Relaxed crystal structures

Y2Ti2O5Se2 (I4/mmm), relaxed in r2SCAN:
{"group": "I4/mmm", "cell": {"a": 3.797, "c": 24.088}, "sites": [["Y", "4e", 0, 0, 0.3437], ["Ti", "4e", 0, 0, 0.0746], ["O", "8g", 0, 0.5, 0.0936], ["O", "2a", 0, 0, 0], ["Se", "4e", 0, 0, 0.2013]]}

HgTiO3 (R-3c), relaxed in LDA:
{"group": "R-3c", "cell": {"a": 5.314, "c": 13.484}, "sites": [["Hg", "6a", 0, 0, 0.25], ["Ti", "6b", 0, 0, 0], ["O", "18e", 0.4138, 0, 0.25]]}

Lu2Ti2O5Se2 (I4/mmm), relaxed in r2SCAN:
{"group": "I4/mmm", "cell": {"a": 3.757, "c": 24.116}, "sites": [["Lu", "4e", 0, 0, 0.3441], ["Ti", "4e", 0, 0, 0.0746], ["O", "8g", 0, 0.5, 0.0945], ["O", "2a", 0, 0, 0], ["Se", "4e", 0, 0, 0.2008]]}

La2Ti2O5Te2 (I4/mmm), relaxed in r2SCAN:
{"group": "I4/mmm", "cell": {"a": 3.943, "c": 27.575}, "sites": [["La", "4e", 0, 0, 0.3629], ["Ti", "4e", 0, 0, 0.0649], ["O", "8g", 0, 0.5, 0.08], ["O", "2a", 0, 0, 0], ["Te", "4e", 0, 0, 0.1932]]}

LaTiO2N (Imma), relaxed in r2SCAN:
{"group": "Imma", "cell": {"a": 5.518, "b": 7.95, "c": 5.57}, "sites": [["La", "4e", 0, 0.25, 0.5013], ["Ti", "4a", 0, 0, 0], ["N", "4e", 0, 0.25, 0.0642], ["O", "8g", 0.25, 0.9664, 0.25]]}

Ba2PdTiO5 (Pmm2), relaxed in r2SCAN:
{"group": "Pmm2", "cell": {"a": 3.95, "b": 7.973, "c": 4.09}, "sites": [["Ba", "2h", 0.5, 0.25, 0.5], ["Ti", "1a", 0, 0, 0.0197], ["Pd", "1b", 0, 0.5, -0.0061], ["O", "1a", 0, 0, 0.4717], ["O", "1c", 0.5, 0, 0.9818], ["O", "1b", 0, 0.5, 0.4941], ["O", "2g", 0, 0.2458, 0.9908]]}

Sc2Ti2O5Se2 (I4/mmm), relaxed in r2SCAN:
{"group": "I4/mmm", "cell": {"a": 3.654, "c": 25.43}, "sites": [["Sc", "4e", 0, 0, 0.3529], ["Ti", "4e", 0, 0, 0.071], ["O", "8g", 0, 0.5, 0.0922], ["O", "2a", 0, 0, 0], ["Se", "4e", 0, 0, 0.1927]]}

Lu2Ti2O5Se2 (Cmmm), relaxed in r2SCAN:
{"group": "Cmmm", "cell": {"a": 3.728, "b": 27.203, "c": 3.725}, "sites": [["Lu", "4j", 0, 0.3613, 0.5], ["Ti", "4i", 0, 0.0662, 0], ["O", "4i", 0, 0.4157, 0], ["O", "4j", 0, 0.0844, 0.5], ["O", "2a", 0, 0, 0], ["Se", "4i", 0, 0.1812, 0]]}

Lu2Ti2O5Se2 (P3m1), relaxed in r2SCAN:
{"group": "P3m1", "cell": {"a": 3.435, "c": 17.163}, "sites": [["Ti", "1a", 0, 0, 0], ["O", "1b", "1/3", "2/3", -0.0001], ["O", "1a", 0, 0, 0.1087], ["O", "1a", 0, 0, 0.8911], ["Lu", "1c", "2/3", "1/3", 0.1873], ["Lu", "1c", "2/3", "1/3", 0.8128], ["O", "1b", "1/3", "2/3", 0.2327], ["O", "1b", "1/3", "2/3", 0.7669], ["Se", "1c", "2/3", "1/3", 0.4057], ["Ti", "1b", "1/3", "2/3", 0.4973], ["Se", "1a", 0, 0, 0.5887]]}
